Relaxed surfaces of C21Ti28Si2Au12 (P-1)

Miller indices refer to the conventional cell with roughly a = 8.2 Å, b = 8.2 Å, c = 13.8 Å, alpha = 90.0°, beta = 90.0°, gamma = 120.0°. A slab's termination, or an adsorbate's site, needn't be the most stable one. Unless it was free, the lattice is the bulk crystal's, which may come from another functional.

A (001) slab (12 Au, 21 C, 2 Si and 28 Ti atoms), relaxed in RPBE:
63
Lattice="8.2503 0 0 4.1342 7.1401 0 0 0 26.4159" pbc="T T F"
Au 2.002 0.571 7.439
Au 7.161 1.361 7.422
Si 3.551 3.189 7.383
Au 9.3 3.524 7.374
Au 6.413 4.217 7.396
Au 3.818 5.693 7.365
Au 8.923 6.535 7.456
Ti 0.069 0.111 9.617
Ti 5.346 1.136 9.573
Ti 2.437 2.18 9.622
Ti 7.71 3.16 9.62
Ti 4.737 4.169 9.626
Ti 10.095 5.19 9.585
Ti 7.128 6.22 9.583
C 3.593 0.78 10.631
C 8.894 1.811 10.644
C 5.939 2.82 10.642
C 8.315 4.868 10.631
C 5.369 5.891 10.642
C 10.659 6.913 10.621
C 2.997 3.858 10.702
Ti 1.824 0.451 12.009
Ti 7.119 1.466 12.012
Ti 4.18 2.487 12.022
Ti 9.486 3.512 12.01
Ti 6.537 4.531 12.008
Ti 3.591 5.548 12.014
Ti 8.9 6.571 12
C 8.301 0.109 13.208
C 5.354 1.128 13.212
C 2.411 2.143 13.21
C 7.712 3.167 13.203
C 4.774 4.191 13.213
C 10.074 5.215 13.206
C 7.131 6.231 13.204
Ti 3.586 0.788 14.416
Ti 8.895 1.811 14.402
Ti 5.949 2.828 14.408
Ti 2.999 3.846 14.406
Ti 8.306 4.871 14.394
Ti 5.367 5.893 14.404
Ti 10.662 6.908 14.407
C 9.488 3.5 15.714
C 1.827 0.445 15.795
C 7.116 1.467 15.774
C 4.17 2.49 15.785
C 6.547 4.539 15.774
C 3.592 5.547 15.772
C 8.893 6.579 15.785
Ti 8.282 0.108 16.799
Ti 5.358 1.139 16.833
Ti 2.391 2.168 16.831
Ti 7.749 3.19 16.79
Ti 4.775 4.198 16.796
Ti 10.048 5.179 16.794
Ti 7.139 6.222 16.843
Au 3.562 0.824 18.96
Au 6.073 3.142 19.02
Au 3.186 3.834 19.042
Si 8.935 4.169 19.033
Au 5.325 5.998 18.994
Au 10.483 6.788 18.977
Au 8.668 1.666 19.05

A (001) slab with H added as an adsorbate (12 Au, 21 C, 1 H, 2 Si and 28 Ti atoms), relaxed in RPBE with the first 42 atoms held:
64
Lattice="-4.1161 7.1401 0 -8.2503 0 0 0 0 26.4159" pbc="T T F"
Si -4.7 3.189 6.133
Au -7.201 3.524 6.124
Au -10.088 4.217 6.146
Au -4.432 5.693 6.115
Au -6.248 0.571 6.189
Au -1.089 1.361 6.172
Au -7.577 6.535 6.206
Ti -2.904 1.136 8.323
Ti -6.406 5.19 8.335
Ti -9.373 6.22 8.333
Ti -8.181 0.111 8.367
Ti -5.813 2.18 8.372
Ti -8.79 3.16 8.37
Ti -3.514 4.169 8.376
C -4.658 0.78 9.381
C -7.607 1.811 9.394
C -2.312 2.82 9.392
C -8.185 4.868 9.381
C -11.131 5.891 9.392
C -5.842 6.913 9.371
C -5.253 3.858 9.452
Ti -7.601 6.571 10.75
Ti -6.426 0.451 10.759
Ti -1.131 1.466 10.762
Ti -4.071 2.487 10.772
Ti -7.014 3.512 10.76
Ti -9.964 4.531 10.758
Ti -4.66 5.548 10.764
C -8.2 0.109 11.958
C -2.896 1.128 11.962
C -5.839 2.143 11.96
C -8.789 3.167 11.953
C -3.477 4.191 11.963
C -6.426 5.215 11.956
C -9.369 6.231 11.954
Ti -8.195 4.871 13.144
Ti -4.664 0.788 13.166
Ti -7.606 1.811 13.152
Ti -2.301 2.828 13.158
Ti -5.251 3.846 13.156
Ti -11.134 5.893 13.154
Ti -5.839 6.908 13.157
C -6.423 0.446 14.54
C -1.135 1.462 14.523
C -4.08 2.494 14.53
C -7.014 3.503 14.507
C -9.954 4.534 14.519
C -4.653 5.551 14.516
C -7.609 6.573 14.526
Ti -8.21 0.099 15.541
Ti -8.778 3.175 15.549
Ti -3.465 4.205 15.539
Ti -6.441 5.205 15.548
Ti -2.9 1.133 15.57
Ti -5.844 2.153 15.58
Ti -9.36 6.217 15.593
Au -4.684 0.816 17.709
Au -2.326 3.003 17.726
Si -7.673 4.293 17.709
Au -11.175 5.985 17.726
Au -5.936 6.891 17.709
Au -7.769 1.716 17.791
Au -5.137 3.846 17.788
H -7.955 4.63 19.151

A (001) slab with H added as an adsorbate (12 Au, 21 C, 1 H, 2 Si and 28 Ti atoms), relaxed in RPBE with the first 42 atoms held:
64
Lattice="-4.1161 7.1401 0 -8.2503 0 0 0 0 26.4159" pbc="T T F"
Si -4.7 3.189 6.133
Au -7.201 3.524 6.124
Au -10.088 4.217 6.146
Au -4.432 5.693 6.115
Au -6.248 0.571 6.189
Au -1.089 1.361 6.172
Au -7.577 6.535 6.206
Ti -2.904 1.136 8.323
Ti -6.406 5.19 8.335
Ti -9.373 6.22 8.333
Ti -8.181 0.111 8.367
Ti -5.813 2.18 8.372
Ti -8.79 3.16 8.37
Ti -3.514 4.169 8.376
C -4.658 0.78 9.381
C -7.607 1.811 9.394
C -2.312 2.82 9.392
C -8.185 4.868 9.381
C -11.131 5.891 9.392
C -5.842 6.913 9.371
C -5.253 3.858 9.452
Ti -7.601 6.571 10.75
Ti -6.426 0.451 10.759
Ti -1.131 1.466 10.762
Ti -4.071 2.487 10.772
Ti -7.014 3.512 10.76
Ti -9.964 4.531 10.758
Ti -4.66 5.548 10.764
C -8.2 0.109 11.958
C -2.896 1.128 11.962
C -5.839 2.143 11.96
C -8.789 3.167 11.953
C -3.477 4.191 11.963
C -6.426 5.215 11.956
C -9.369 6.231 11.954
Ti -8.195 4.871 13.144
Ti -4.664 0.788 13.166
Ti -7.606 1.811 13.152
Ti -2.301 2.828 13.158
Ti -5.251 3.846 13.156
Ti -11.134 5.893 13.154
Ti -5.839 6.908 13.157
C -6.425 0.446 14.521
C -1.13 1.468 14.522
C -4.076 2.486 14.513
C -7.029 3.515 14.53
C -9.959 4.528 14.534
C -4.645 5.543 14.525
C -7.606 6.578 14.486
Ti -8.19 0.092 15.536
Ti -5.85 2.154 15.541
Ti -6.445 5.226 15.54
Ti -2.888 1.146 15.578
Ti -8.83 3.158 15.598
Ti -3.466 4.151 15.592
Ti -9.339 6.228 15.573
H -2.324 2.793 16.47
Au -5.478 3.781 17.728
Au -11.155 5.874 17.729
Au -4.712 0.931 17.776
Au -7.611 1.692 17.805
Si -7.75 5.801 17.814
Au -5.587 6.909 17.807
Au -9.197 3.946 18.246

A (001) slab with Cl added as an adsorbate (12 Au, 21 C, 1 Cl, 2 Si and 28 Ti atoms), relaxed in RPBE with the first 42 atoms held:
64
Lattice="-4.1161 7.1401 0 -8.2503 0 0 0 0 26.4159" pbc="T T F"
Si -4.7 3.189 6.133
Au -7.201 3.524 6.124
Au -10.088 4.217 6.146
Au -4.432 5.693 6.115
Au -6.248 0.571 6.189
Au -1.089 1.361 6.172
Au -7.577 6.535 6.206
Ti -2.904 1.136 8.323
Ti -6.406 5.19 8.335
Ti -9.373 6.22 8.333
Ti -8.181 0.111 8.367
Ti -5.813 2.18 8.372
Ti -8.79 3.16 8.37
Ti -3.514 4.169 8.376
C -4.658 0.78 9.381
C -7.607 1.811 9.394
C -2.312 2.82 9.392
C -8.185 4.868 9.381
C -11.131 5.891 9.392
C -5.842 6.913 9.371
C -5.253 3.858 9.452
Ti -7.601 6.571 10.75
Ti -6.426 0.451 10.759
Ti -1.131 1.466 10.762
Ti -4.071 2.487 10.772
Ti -7.014 3.512 10.76
Ti -9.964 4.531 10.758
Ti -4.66 5.548 10.764
C -8.2 0.109 11.958
C -2.896 1.128 11.962
C -5.839 2.143 11.96
C -8.789 3.167 11.953
C -3.477 4.191 11.963
C -6.426 5.215 11.956
C -9.369 6.231 11.954
Ti -8.195 4.871 13.144
Ti -4.664 0.788 13.166
Ti -7.606 1.811 13.152
Ti -2.301 2.828 13.158
Ti -5.251 3.846 13.156
Ti -11.134 5.893 13.154
Ti -5.839 6.908 13.157
C -6.422 0.445 14.538
C -1.133 1.463 14.525
C -4.081 2.495 14.531
C -7.015 3.503 14.513
C -9.953 4.535 14.518
C -4.655 5.55 14.516
C -7.609 6.574 14.525
Ti -8.207 0.099 15.541
Ti -3.463 4.206 15.537
Ti -6.44 5.206 15.547
Ti -2.902 1.133 15.571
Ti -5.842 2.15 15.583
Ti -8.78 3.174 15.552
Ti -9.359 6.219 15.59
Au -4.69 0.818 17.705
Au -2.341 2.986 17.724
Si -7.605 4.225 17.71
Au -11.169 5.99 17.724
Au -5.936 6.901 17.704
Au -7.804 1.689 17.792
Au -5.097 3.856 17.784
Cl -7.988 4.666 19.776

A (001) slab with Cl added as an adsorbate (12 Au, 21 C, 1 Cl, 2 Si and 28 Ti atoms), relaxed in RPBE with the first 42 atoms held:
64
Lattice="-4.1161 7.1401 0 -8.2503 0 0 0 0 26.4159" pbc="T T F"
Si -4.7 3.189 6.133
Au -7.201 3.524 6.124
Au -10.088 4.217 6.146
Au -4.432 5.693 6.115
Au -6.248 0.571 6.189
Au -1.089 1.361 6.172
Au -7.577 6.535 6.206
Ti -2.904 1.136 8.323
Ti -6.406 5.19 8.335
Ti -9.373 6.22 8.333
Ti -8.181 0.111 8.367
Ti -5.813 2.18 8.372
Ti -8.79 3.16 8.37
Ti -3.514 4.169 8.376
C -4.658 0.78 9.381
C -7.607 1.811 9.394
C -2.312 2.82 9.392
C -8.185 4.868 9.381
C -11.131 5.891 9.392
C -5.842 6.913 9.371
C -5.253 3.858 9.452
Ti -7.601 6.571 10.75
Ti -6.426 0.451 10.759
Ti -1.131 1.466 10.762
Ti -4.071 2.487 10.772
Ti -7.014 3.512 10.76
Ti -9.964 4.531 10.758
Ti -4.66 5.548 10.764
C -8.2 0.109 11.958
C -2.896 1.128 11.962
C -5.839 2.143 11.96
C -8.789 3.167 11.953
C -3.477 4.191 11.963
C -6.426 5.215 11.956
C -9.369 6.231 11.954
Ti -8.195 4.871 13.144
Ti -4.664 0.788 13.166
Ti -7.606 1.811 13.152
Ti -2.301 2.828 13.158
Ti -5.251 3.846 13.156
Ti -11.134 5.893 13.154
Ti -5.839 6.908 13.157
C -6.427 0.445 14.541
C -1.134 1.467 14.519
C -4.082 2.491 14.533
C -7.014 3.5 14.471
C -9.95 4.536 14.523
C -4.653 5.556 14.512
C -7.608 6.573 14.526
Ti -6.447 5.19 15.535
Ti -8.217 0.113 15.559
Ti -2.905 1.134 15.579
Ti -5.853 2.167 15.574
Ti -8.748 3.168 15.559
Ti -3.465 4.226 15.555
Ti -9.373 6.212 15.591
Au -4.686 0.834 17.69
Au -11.163 5.961 17.718
Au -6.046 6.781 17.714
Au -2.274 2.997 17.757
Au -5.108 3.845 17.773
Si -7.605 4.253 17.763
Au -7.825 1.753 17.859
Cl -7.27 0.229 19.958
